Relaxed structures: amorphous SiO2/HfO2 with an oxide layer of 75% Ho and 25% Mo

Each slab has the added oxide between SiO2 below and HfO2 above. Learned potentials melted, quenched and relaxed it. DFT then relaxed only its middle, for up to 12 steps.

A slab (Hf24Ho6Mo2O111Si24), relaxed in r2SCAN:
167
Lattice="10.5 0 0 0 10.5 0 0 0 29" pbc="T T F"
O 0.84 8.941 5.002
O 9.098 7.178 5.244
O 5.346 7.885 5.321
O 3.725 9.862 5.265
O 8.989 4.465 5.506
O 6.382 10.398 5.455
O 1.665 0.791 5.569
O 8.192 1.866 5.661
O 2.261 3.598 5.733
O 4.191 5.452 5.697
O 6.791 5.821 5.721
Si 2.143 9.735 5.706
Si 9.937 8.491 5.781
Si 5.168 9.394 5.888
O 8.937 9.77 5.87
Si 8.383 5.905 5.991
Si 5.375 6.476 6.119
Si 7.77 0.373 6.169
Si 1.586 2.216 6.331
Si 9.028 3.075 6.358
O 0.037 2.566 6.537
Si 2.922 4.879 6.525
O 1.899 6.135 6.764
O 2.336 8.826 7.067
O 10.449 7.977 7.235
Si 1.474 7.513 7.544
O 5.347 9.317 7.517
O 8.534 5.994 7.616
O 2.355 1.893 7.717
O 5.153 6.781 7.716
O 7.542 0.557 7.765
O 8.458 3.424 7.856
O 3.437 4.273 7.956
Si 5.214 8.133 8.632
Si 8.52 4.809 8.726
Si 2.932 2.97 8.771
O 1.799 7.167 9.069
O 3.858 8.657 9.343
Si 7.914 0.473 9.359
O 9.221 10.004 9.46
O 9.901 5.176 9.596
O 4.061 2.268 9.67
O 1.769 3.516 9.802
O 1.298 9.58 9.844
O 7.481 4.507 9.923
O 6.208 7.953 9.886
Si 2.411 8.408 9.922
O 8.143 1.937 9.972
Si 10.288 9.3 10.443
O 6.781 10.353 10.364
O 10.095 7.665 10.52
Si 7.538 3.148 10.886
Si 10.173 6.095 10.893
Si 6.279 9.027 11.145
Si 4.447 2.643 11.21
O 5.988 2.925 11.241
Si 1.933 4.018 11.336
O 1.397 5.699 11.441
O 2.574 7.973 11.446
O 3.536 3.944 11.639
O 4.787 9.388 11.821
O 10.198 9.886 11.919
O 4.066 1.413 12.186
O 8.355 3.208 12.239
O 9.401 5.731 12.221
O 1.058 3.294 12.407
O 7.02 8.394 12.413
Si 2.034 6.95 12.526
Si 4.011 10.447 12.803
O 0.756 7.52 13.334
O 2.498 10.112 13.335
Ho 9.901 3.035 13.649
O 3.185 6.631 13.59
Hf 0.375 9.835 13.756
O 5.98 3.188 13.891
Ho 9.186 6.784 14.034
Ho 5.617 8.001 14.038
O 6.828 6.052 14.065
O 4.784 10.144 14.229
O 10.356 1.059 14.3
O 9.161 9.023 14.619
Mo 6.676 4.397 14.821
O 0.105 5.686 15.206
O 8.383 4.041 15.332
O 2.94 1.586 15.351
Ho 1.993 6.727 15.512
O 1.47 8.973 15.466
Hf 3.152 9.949 15.54
O 0.61 3.111 15.603
O 2.854 4.551 15.64
O 6.846 8.502 15.71
O 4.078 8.164 15.996
Si 8.36 8.905 16.052
Mo 2.291 3.004 16.182
O 5.572 4.564 16.188
O 9.129 7.581 16.634
Ho 10.036 4.672 17.093
O 8.583 10.048 17.18
O 3.282 10.426 17.519
O 3.626 2.864 17.719
O 1.154 6.42 17.72
O 1.176 2.932 17.836
O 3.77 6.15 17.828
Hf 4.922 7.954 17.867
Ho 10.114 1.132 18.005
O 6.274 6.399 17.967
O 5.843 9.861 18
O 6.108 2.708 18.054
O 8.934 3.052 18.105
O 0.691 9.662 18.102
Hf 5.102 4.611 18.213
Hf 4.822 1.111 18.331
Hf 10.253 7.842 18.307
O 9.232 5.901 18.724
O 3.478 8.228 19.241
Hf 7.565 2.663 19.439
Hf 2.399 6.251 19.406
Hf 7.416 9.827 19.354
Hf 2.214 9.886 19.407
O 8.654 0.916 19.531
Hf 2.343 2.917 19.532
Hf 7.559 6.493 19.515
O 8.708 8.275 19.529
O 3.708 4.511 19.718
O 3.518 1.102 19.783
O 6.564 4.585 19.823
O 6.201 1.04 19.938
O 1.003 1.161 19.857
O 1.161 4.609 19.936
O 6.209 8.105 19.908
O 1.067 7.936 19.962
O 2.207 2.825 21.587
O 7.455 2.836 21.579
O 2.209 6.331 21.586
O 7.459 6.322 21.579
O 2.205 9.827 21.587
O 7.453 9.824 21.578
O 4.929 2.829 21.773
O 10.181 2.829 21.773
O 4.932 6.328 21.771
O 10.184 6.33 21.778
O 4.928 9.829 21.774
O 10.179 9.829 21.773
Hf 0.798 1.079 22.069
Hf 6.045 1.079 22.062
Hf 0.801 4.579 22.069
Hf 6.052 4.579 22.064
Hf 0.8 8.08 22.071
Hf 6.048 8.079 22.061
Hf 3.466 2.827 23.169
Hf 8.713 2.828 23.163
Hf 3.469 6.327 23.167
Hf 8.713 6.326 23.165
Hf 3.463 9.827 23.17
Hf 8.712 9.827 23.162
O 2.172 1.077 23.541
O 7.422 1.08 23.527
O 2.178 4.58 23.539
O 7.425 4.581 23.54
O 2.175 8.08 23.543
O 7.423 8.076 23.531
O 4.615 1.079 23.594
O 9.862 1.078 23.591
O 4.619 4.578 23.592
O 9.866 4.577 23.593
O 4.617 8.077 23.59
O 9.864 8.08 23.594

A slab (Hf24Ho6Mo2O111Si24), relaxed in r2SCAN:
167
Lattice="10.5 0 0 0 10.5 0 0 0 30" pbc="T T F"
O 9.739 0.756 5.378
O 1.187 9.284 5.508
O 9.006 8.667 5.706
O 8.738 3.546 5.805
O 8.251 6.157 5.79
Si 10.173 9.781 5.964
O 3.973 8.956 6.107
O 6.047 0.08 6.223
O 2.245 6.961 6.165
Si 9.345 2.083 6.289
O 5.645 2.652 6.314
O 3.972 4.904 6.314
O 6.487 8.022 6.376
Si 2.411 8.58 6.38
Si 8.047 7.609 6.503
Si 8.325 4.835 6.726
O 3.032 2.526 6.832
Si 5.438 9.182 6.782
Si 4.377 3.445 6.946
Si 6.451 1.424 7.027
O 0.265 2.458 6.955
O 8.058 1.578 7.149
Si 2.793 5.747 7.093
Si 1.647 2.975 7.587
O 1.712 4.614 7.565
O 6.914 4.845 7.573
O 10.213 9.863 7.585
O 9.506 5.06 7.839
O 2.159 9.079 7.915
O 8.411 7.379 8.112
O 3.34 6.514 8.406
O 5.422 9.258 8.425
O 4.755 3.789 8.506
O 0.404 7.352 8.509
Si 0.667 8.96 8.529
O 5.941 1.275 8.559
Si 9.608 6.411 8.737
O 1.731 2.239 9.016
Si 6.05 4.673 8.954
Si 5.371 0.04 9.424
O 5.545 6.04 9.657
Si 3.977 6.45 9.889
O 3.931 0.457 9.951
O 0.382 9.399 10.034
O 6.903 3.807 10.077
O 10.445 3.729 10.332
O 9.496 6.157 10.31
Si 1.061 2.587 10.447
O 3.663 7.847 10.622
O 6.363 10.303 10.686
O 3.348 5.319 10.881
O 0.987 1.144 11.194
O 8.701 1.965 11.32
Si 9.953 4.961 11.303
Si 7.728 3.203 11.352
O 2.162 3.139 11.518
Si 0.584 10.058 11.471
Ho 3.314 1.085 11.793
O 6.64 7.945 11.848
O 8.492 4.575 11.976
O 2.085 9.569 11.98
Si 3.132 4.314 12.112
Si 3.334 8.482 12.083
Si 6.178 9.463 12.075
O 4.416 3.251 12.275
O 0.488 5.331 12.415
O 4.523 9.577 12.354
O 9.964 9.973 12.549
O 6.836 2.792 12.677
Ho 7.416 6.545 13.127
O 3.152 7.447 13.246
Ho 8.535 0.926 13.33
O 6.806 10.259 13.305
Si 5.598 3.522 13.401
O 2.866 4.819 13.6
O 5.78 5.108 13.582
O 3.392 1.152 13.955
O 9.432 7.089 14.057
Ho 0.895 5.46 14.538
O 6.264 7.597 14.564
O 5.319 2.763 14.789
Ho 4.234 6.426 14.76
O 8.8 2.164 15.089
O 8.911 9.708 15.125
Mo 9.684 8.196 15.444
O 0.947 8.607 15.377
Mo 3.992 1.598 15.537
O 0.415 3.611 15.605
O 4.027 8.531 15.883
Si 9.317 3.329 16.041
O 8.514 4.748 15.959
O 2.472 5.99 16.008
Hf 6.007 8.572 16.226
O 2.522 0.468 16.257
O 3.119 2.898 16.272
O 5.224 0.586 16.509
O 10.486 6.562 16.564
O 8.265 7.725 16.643
O 5.565 6.745 16.925
Hf 2.337 9.073 16.857
Ho 1.133 1.96 17.16
O 9.575 2.926 17.641
Hf 8.692 5.922 17.592
Hf 1.677 5.75 17.783
O 0.568 9.974 17.817
O 6.494 9.364 18.117
O 1.697 3.672 18.32
O 7.011 4.52 18.292
O 3.619 9.746 18.369
O 3.647 5.237 18.542
O 2.241 7.582 18.497
Hf 5.258 0.537 18.63
O 10.284 5.449 18.736
Hf 5.562 5.901 18.674
O 3.955 1.995 19.04
O 7.537 6.883 19.106
O 6.85 1.544 19.252
O 0.416 1.655 19.503
Hf 10.498 3.628 19.71
Hf 0.05 10.255 19.658
Hf 3.338 3.67 19.783
Hf 6.979 3.33 19.908
O 5.095 7.378 19.93
Hf 3.42 8.556 19.918
Hf 6.965 8.582 19.912
O 8.677 9.67 20.302
O 8.692 4.134 20.443
O 5.255 4.376 20.36
O 5.205 9.865 20.401
O 1.641 4.511 20.537
O 1.753 9.67 20.463
O 3.447 3.239 22.077
O 6.936 3.236 22.081
O 10.423 3.238 22.075
O 3.457 8.491 22.07
O 6.947 8.488 22.076
O 10.438 8.489 22.073
O 3.443 0.518 22.264
O 6.941 0.518 22.273
O 10.438 0.517 22.266
O 3.445 5.765 22.274
O 6.941 5.767 22.279
O 10.44 5.764 22.273
Hf 1.69 4.658 22.558
Hf 5.193 4.653 22.567
Hf 8.687 4.652 22.564
Hf 1.692 9.907 22.55
Hf 5.194 9.903 22.554
Hf 8.689 9.903 22.557
Hf 3.439 1.989 23.659
Hf 6.937 1.99 23.666
Hf 10.434 1.99 23.658
Hf 3.448 7.244 23.658
Hf 6.946 7.243 23.665
Hf 10.444 7.242 23.659
O 1.682 3.288 24.025
O 5.187 3.286 24.043
O 8.681 3.287 24.041
O 1.698 8.541 24.022
O 5.198 8.54 24.034
O 8.694 8.539 24.036
O 1.688 0.849 24.076
O 5.185 0.843 24.081
O 8.69 0.843 24.084
O 1.694 6.102 24.082
O 5.193 6.098 24.09
O 8.696 6.096 24.088

A slab (Hf24Ho6Mo2O111Si24), relaxed in r2SCAN:
167
Lattice="10.5 0 0 0 10.5 0 0 0 30" pbc="T T F"
O 8.508 2.124 5.527
O 8 7.351 5.538
O 0.157 7.94 5.495
O 2.84 7.321 5.577
O 0.565 1.267 5.682
O 5.411 6.386 5.742
O 2.162 9.77 5.691
O 5.884 2.443 5.767
O 3.276 1.653 5.898
O 7.429 4.682 5.896
O 9.048 9.944 5.893
Si 1.643 8.293 6.074
Si 9.2 8.319 6.144
Si 9.534 1 6.16
Si 7.337 3.072 6.201
Si 6.974 6.236 6.214
Si 1.981 0.748 6.307
Si 3.934 6.487 6.437
Si 4.66 1.943 6.717
O 3.195 5.057 6.662
O 4.979 0.571 7.532
O 9.196 7.953 7.747
O 1.437 8.235 7.671
O 9.583 1.3 7.764
O 7.467 2.858 7.809
O 4.41 3.12 7.806
O 7.012 6.582 7.815
Si 3.121 4.091 7.95
O 4.149 7.168 7.878
O 1.915 0.639 7.953
O 1.792 3.168 8.082
O 7.395 0.229 8.379
Si 8.22 1.629 8.567
Si 5.835 0.018 8.785
Si 8.152 7.243 8.775
Si 1.863 1.843 9.044
O 5.395 9.019 9.205
O 3.279 4.923 9.325
Si 4.382 7.746 9.34
Si 1.396 7.876 9.259
O 8.847 5.961 9.486
O 0.937 6.343 9.507
O 3.186 1.985 9.95
O 2.891 8.164 9.873
O 8.094 8.306 10.039
O 5.564 1.004 10.058
O 0.72 1.61 10.15
O 8.121 2.185 10.068
O 10.417 3.989 10.062
O 0.297 8.712 10.14
O 5.063 6.564 10.236
Si 10.213 5.584 10.271
O 5.244 3.703 10.429
Si 4.361 5.096 10.536
Si 4.634 2.191 10.651
O 9.223 0.106 10.766
Si 9.356 9.025 10.793
Si 0.281 2.823 11.099
Si 8.418 1.345 11.416
O 10.139 5.799 11.869
O 3.741 5.155 12.004
O 9.504 2.421 12.101
O 4.403 2.022 12.247
O 1.278 3.301 12.26
O 7.326 0.801 12.399
O 9.321 8.748 12.448
Ho 3.093 3.721 13.325
Ho 10.172 4.455 13.455
Ho 5.74 1.12 13.802
Mo 9.322 9.464 14.159
O 10.143 0.589 14.528
O 7.346 2.279 14.64
O 4.432 2.668 14.712
O 1.414 4.563 14.717
O 8.804 5.722 14.728
O 7.739 9.504 14.922
O 10.2 8.354 15.055
O 1.926 0.137 15.634
O 5.149 10.434 15.682
Si 0.521 0.888 15.961
Si 7.35 2.709 16.15
Si 4.503 3.156 16.24
O 0.806 2.473 16.388
O 3.572 4.463 16.384
O 8.528 3.81 16.5
Mo 8.745 5.649 16.485
O 6.033 3.57 16.564
Hf 1.655 4.379 16.734
O 0.028 5.882 16.794
O 7.563 6.919 16.839
Hf 3.449 10.322 16.818
Ho 6.72 9.796 16.968
O 3.891 1.953 17.137
O 10.171 0.332 17.188
O 7.427 1.431 17.17
O 3.815 8.455 17.287
O 2.105 5.765 18.347
O 2.37 0.426 18.58
O 8.755 5.583 18.632
O 5.389 0.547 18.731
Ho 0.295 1.781 18.747
O 2.029 3.211 18.712
O 6.064 8.606 18.671
Hf 3.636 7.132 18.834
O 8.887 8.352 18.828
O 5.443 6.056 18.869
Ho 0.203 7.023 18.899
O 8.878 2.836 18.972
O 1.912 8.29 19.018
O 5.415 3.158 19.098
Hf 7.066 1.954 19.207
Hf 7.255 6.986 19.178
Hf 3.758 1.86 19.266
O 0.192 0.212 20.21
O 7.472 0.287 20.208
Hf 5.531 9.662 20.339
Hf 8.996 4.316 20.384
Hf 1.929 4.451 20.384
Hf 5.374 4.658 20.449
O 0.206 5.521 20.411
Hf 2.005 9.701 20.356
O 3.575 5.65 20.52
Hf 9.087 9.495 20.456
O 3.937 8.313 20.589
O 3.765 0.363 20.692
O 7.242 5.56 20.654
O 0.271 3.044 20.833
O 7.233 3.049 20.91
O 3.618 3.109 20.882
O 0.194 8.267 20.905
O 7.221 8.274 20.888
O 1.986 4.198 22.515
O 5.483 4.205 22.512
O 8.984 4.199 22.51
O 1.986 9.447 22.514
O 8.981 9.45 22.511
O 5.484 9.454 22.51
O 1.983 1.669 22.706
O 5.483 1.677 22.705
O 8.985 1.672 22.706
O 1.983 6.919 22.708
O 5.484 6.927 22.711
O 8.984 6.922 22.701
Hf 0.235 2.786 22.996
Hf 3.733 2.79 22.996
Hf 7.234 2.791 22.993
Hf 0.234 8.036 22.993
Hf 3.732 8.039 22.998
Hf 7.234 8.041 22.994
Hf 1.983 0.2 24.098
Hf 5.483 0.204 24.095
Hf 8.982 0.201 24.096
Hf 1.983 5.45 24.099
Hf 5.483 5.453 24.099
Hf 8.983 5.452 24.093
O 0.233 1.348 24.525
O 3.733 1.349 24.522
O 7.232 1.351 24.52
O 0.233 4.156 24.467
O 3.735 4.158 24.471
O 7.234 4.159 24.467
O 0.231 6.599 24.522
O 3.731 6.599 24.526
O 7.236 6.601 24.521
O 0.232 9.406 24.465
O 3.735 9.408 24.471
O 7.234 9.409 24.469

A slab (Hf24Ho6Mo2O111Si24), relaxed in r2SCAN:
167
Lattice="10.5 0 0 0 10.5 0 0 0 30" pbc="T T F"
O 2.934 7.616 5.23
O 2.021 5.082 5.383
O 2.283 10.496 5.598
O 10.009 3.853 5.749
O 4.697 5.555 5.788
Si 3.159 6.142 5.914
O 1.854 2.555 6.003
O 7.084 4.106 6.004
Si 2.674 8.983 6.112
Si 1.091 3.98 6.182
O 6.705 0.15 6.362
Si 2.622 1.268 6.582
O 4.266 1.364 6.569
Si 8.585 3.684 6.595
O 9.384 10.019 6.559
Si 6.032 5.204 6.678
O 4.204 9.258 6.689
O 8.49 2.088 6.939
O 6.965 6.523 6.931
O 1.292 8.655 6.943
Si 5.177 0.056 6.969
Si 8.154 0.487 7.09
O 9.471 7.399 7.162
Si 10.236 8.835 7.354
O 2.877 6.383 7.501
O 1.141 4.42 7.748
O 8.774 4.814 7.775
Si 8.352 6.4 7.794
O 2.164 1.002 8.141
O 5.543 4.683 8.152
O 5.476 10.496 8.531
Si 2.068 5.465 8.564
O 8.065 0.122 8.668
O 10.206 9.215 8.935
O 8.156 6.915 9.321
O 1.013 6.331 9.391
O 3.228 4.742 9.464
Si 4.856 4.558 9.611
Si 9.169 10.198 9.748
Si 2.197 1.017 9.779
Si 4.978 10.386 10.033
O 3.73 0.867 10.157
O 4.609 8.842 10.344
O 9.726 1.09 10.376
O 5.177 3.163 10.395
O 5.483 5.786 10.43
O 1.858 2.438 10.565
O 1.521 10.287 10.63
Si 8.451 7.602 10.759
O 8.406 9.231 10.796
O 7.597 2.485 10.899
Si 0.961 6.76 10.934
O 2.301 7.646 11.139
O 5.899 0.567 11.191
O 9.966 7.266 11.254
Si 6.096 2.243 11.399
Si 9.066 2.148 11.468
O 9.705 3.662 11.491
Si 3.736 8.237 11.577
O 7.317 7.109 11.786
O 1.133 5.497 11.911
Si 5.937 6.253 11.914
Si 2.191 2.54 12.154
Si 1.721 10.038 12.267
O 4.672 7.216 12.373
O 3.327 9.55 12.48
Si 0.056 4.489 12.592
O 1.78 1.073 12.818
O 9.168 1.424 12.888
O 6.071 5.085 12.945
O 5.89 2.317 12.977
O 3.467 2.918 13.014
O 1.085 3.335 13.097
O 0.712 9.134 13.062
Ho 5.166 0.352 13.822
O 9.803 5.255 13.783
O 5.335 8.74 14.439
Ho 5.211 3.933 14.452
Hf 9.106 0.378 14.624
O 2.707 7.404 14.564
Ho 0.323 7.617 14.707
O 7.079 0.757 14.814
Hf 1.993 2.186 14.845
O 3.449 0.763 15.024
O 9.144 8.986 15.069
Mo 4.304 7.576 15.273
O 0.579 0.676 15.359
O 0.046 3.133 15.443
O 7.282 3.629 15.44
O 5.093 6.026 15.39
O 3.054 3.973 15.508
Hf 9.117 4.461 15.617
O 9.671 6.214 16.408
O 0.95 8.423 16.496
O 8.84 0.951 16.628
Hf 6.973 1.911 16.625
Ho 2.273 10.143 16.823
O 2.032 2.067 16.868
O 4.077 8.375 16.894
O 4.949 2.925 16.991
O 5.829 0.413 17.2
Hf 0.053 1.958 17.244
Mo 3.055 4.079 17.398
Ho 9.486 9.071 17.351
O 9.291 3.713 17.579
O 1.411 4.717 17.755
O 3.917 5.478 18.073
O 0.414 0.01 18.2
O 7.418 8.803 18.193
Hf 5.419 9.317 18.346
O 3.614 0.059 18.432
Hf 9.963 5.786 18.46
O 7.195 2.28 18.591
Hf 4.821 1.75 18.744
O 3.052 2.995 18.874
O 8.112 5.595 19.006
O 9.706 7.661 19.082
O 0.212 2.337 19.201
O 5.654 7.473 19.373
Hf 8.664 3.178 19.641
Hf 7.661 7.492 19.821
O 5.617 0.104 19.894
Hf 4.1 6.413 20.11
O 5.132 3.001 20.203
O 10.296 4.63 20.163
Hf 1.508 3.492 20.348
Ho 0.457 0.256 20.484
O 2.664 5.049 20.66
O 2.148 1.594 20.849
O 3.243 7.976 20.785
O 9.165 1.542 20.855
O 7.758 4.097 21.133
O 7.703 9.04 21.059
O 4.917 5.575 21.737
Hf 5.982 10.119 21.82
Hf 5.911 3.558 21.884
O 7.425 6.705 22.005
O 6.623 1.759 22.233
O 5.355 8.287 22.371
O 1.827 10.095 22.369
O 1.463 3.451 22.494
O 1.681 6.711 22.509
O 9.838 10.07 22.493
Hf 3.039 1.459 22.631
Hf 8.678 5.139 22.749
O 9.724 6.929 22.747
Hf 8.645 1.316 22.783
O 4.087 3.277 22.784
Hf 2.982 5.072 22.809
Hf 3.27 8.496 22.818
O 9.333 3.235 22.988
O 4.266 10.419 23.056
Hf 8.341 8.438 23.154
O 7.338 10.232 23.152
O 6.769 4.651 23.529
Hf 5.895 6.515 23.608
O 3.9 6.662 23.869
Hf 0.646 10.168 24.082
Hf 0.47 3.284 24.189
Hf 0.584 6.822 24.208
O 1.858 1.5 24.294
O 1.939 8.547 24.448
O 9.854 1.318 24.476
O 1.851 4.926 24.517
O 9.874 5.109 24.529
O 7.171 7.642 24.559
O 9.912 8.579 24.633

A slab (Hf24Ho6Mo2O111Si24), relaxed in r2SCAN:
167
Lattice="10.5 0 0 0 10.5 0 0 0 30" pbc="T T F"
O 0.076 7.246 5.37
O 2.615 6.814 5.546
O 7.717 6.801 5.899
O 5.443 2.107 6.037
O 3.907 4.44 5.95
O 1.752 9.341 6.012
O 6.523 4.466 6.087
Si 1.427 7.761 6.121
O 3.986 0.092 6.196
O 5.176 6.732 6.188
Si 9.23 7.217 6.299
Si 3.738 6.014 6.378
O 6.92 10.473 6.382
Si 5.208 3.607 6.513
O 9.103 8.836 6.485
Si 5.449 0.635 6.716
Si 6.545 5.991 6.655
Si 2.524 10.424 6.943
O 1.488 1.186 7.169
Si 8.323 10.082 7.153
O 9.539 5.99 7.343
O 9.348 0.839 7.355
O 10.342 3.313 7.383
O 1.266 7.563 7.738
Si 0.108 1.765 7.864
O 3.376 6.123 7.963
O 5.057 3.62 8.13
Si 10.142 4.735 8.164
O 5.37 0.556 8.335
O 6.45 5.825 8.306
O 2.964 9.984 8.462
O 7.96 9.428 8.579
Si 2.001 6.512 8.734
O 1.083 5.178 8.774
Si 5.653 4.68 9.193
Si 4.172 0.146 9.341
O 0.092 1.734 9.446
O 9.156 4.538 9.389
O 6.77 3.637 9.88
O 3.463 1.461 10.047
O 2.377 6.904 10.225
O 6.9 7.674 10.207
Si 7.799 9.01 10.161
O 5.229 5.599 10.485
O 4.558 9.594 10.477
Si 8.166 4.092 10.556
Si 10.298 1.923 11.011
O 9.164 8.635 10.981
O 7.173 10.193 11.079
Si 6.491 6.437 11.171
O 9.054 2.932 11.334
O 7.755 5.416 11.423
O 1.097 8.668 11.447
Si 2.776 1.747 11.499
O 9.971 0.468 11.592
O 1.265 2.323 11.581
Si 2.058 7.38 11.742
Si 10.259 9.416 11.882
O 5.905 1.648 12.046
Si 3.987 9.554 11.987
O 2.925 0.279 12.259
O 3.601 2.916 12.258
O 3.403 8.116 12.329
Si 6.615 0.258 12.483
O 6.092 7.107 12.589
O 1.593 6.279 12.785
Si 4.985 2.534 13.045
O 5.265 9.828 12.966
O 5.772 3.928 13.246
O 0.063 9.553 13.538
O 7.437 0.333 13.832
O 8.264 8.237 13.878
Si 6.893 7.479 13.95
O 4.579 1.783 14.395
Ho 2.244 4.994 14.432
O 4.371 5.596 14.517
O 7.335 5.938 14.492
Mo 5.998 4.815 14.908
O 1.477 3.134 14.999
O 2.499 8.314 15.004
O 5.954 8.214 15.103
Mo 1.066 9.329 15.067
Ho 4.89 10.396 15.258
O 6.597 3.26 15.547
Ho 8.209 9.615 15.547
O 1.661 0.335 15.811
O 10.336 8.616 16.043
O 9.43 0.875 16.258
Ho 4.161 7.163 16.305
O 6.584 0.49 16.377
Hf 0.563 2.325 16.462
O 9.437 3.485 16.496
O 2.573 5.666 16.47
O 5.751 5.473 16.601
Hf 7.87 2.224 16.698
O 4.066 9.361 17.201
O 1.072 3.644 18.016
O 8.073 9.117 18.016
O 7.438 3.628 18.168
O 0.857 1.147 18.277
Ho 9.531 4.983 18.318
O 4.203 1.163 18.403
O 4.28 3.936 18.397
O 0.802 6.301 18.416
O 7.714 6.275 18.374
O 4.292 6.525 18.381
O 0.856 9.144 18.445
O 7.982 1.195 18.484
Hf 2.527 5.093 18.5
Ho 6.08 10.395 18.483
Hf 2.596 10.343 18.551
Hf 5.997 5.05 18.696
Hf 9.64 10.253 18.736
Hf 7.856 7.646 19.809
O 6.032 8.719 19.796
Hf 0.841 2.463 19.919
Hf 4.257 2.512 19.915
O 9.557 3.511 19.895
Hf 0.781 7.618 19.885
O 2.861 8.914 19.885
Hf 7.732 2.512 20.011
Hf 4.361 7.633 20.035
O 2.487 3.626 20.132
O 9.522 8.826 20.141
O 6.03 3.636 20.232
O 2.499 1.039 20.326
O 2.563 6.331 20.331
O 9.556 6.337 20.335
O 9.67 0.996 20.384
O 6.085 1.101 20.355
O 6.045 6.264 20.388
O 0.818 2.191 22.043
O 4.309 2.191 22.043
O 7.815 2.187 22.04
O 0.822 7.439 22.024
O 4.305 7.439 22.025
O 7.815 7.433 22.022
O 0.817 4.909 22.236
O 4.317 4.91 22.236
O 7.816 4.904 22.226
O 0.82 10.163 22.226
O 4.315 10.164 22.226
O 7.817 10.159 22.219
Hf 2.567 0.782 22.523
Hf 6.067 0.777 22.518
Hf 9.568 0.776 22.519
Hf 2.566 6.027 22.514
Hf 6.067 6.021 22.51
Hf 9.567 6.02 22.509
Hf 0.816 3.439 23.63
Hf 4.316 3.44 23.629
Hf 7.817 3.438 23.626
Hf 0.819 8.687 23.61
Hf 4.315 8.688 23.611
Hf 7.817 8.685 23.605
O 2.566 2.144 24.005
O 6.067 2.141 23.996
O 9.566 2.139 23.998
O 2.567 4.589 24.049
O 6.07 4.586 24.048
O 9.563 4.585 24.047
O 2.565 7.394 23.989
O 6.065 7.392 23.976
O 9.568 7.389 23.977
O 2.567 9.836 24.042
O 6.069 9.832 24.037
O 9.565 9.83 24.035
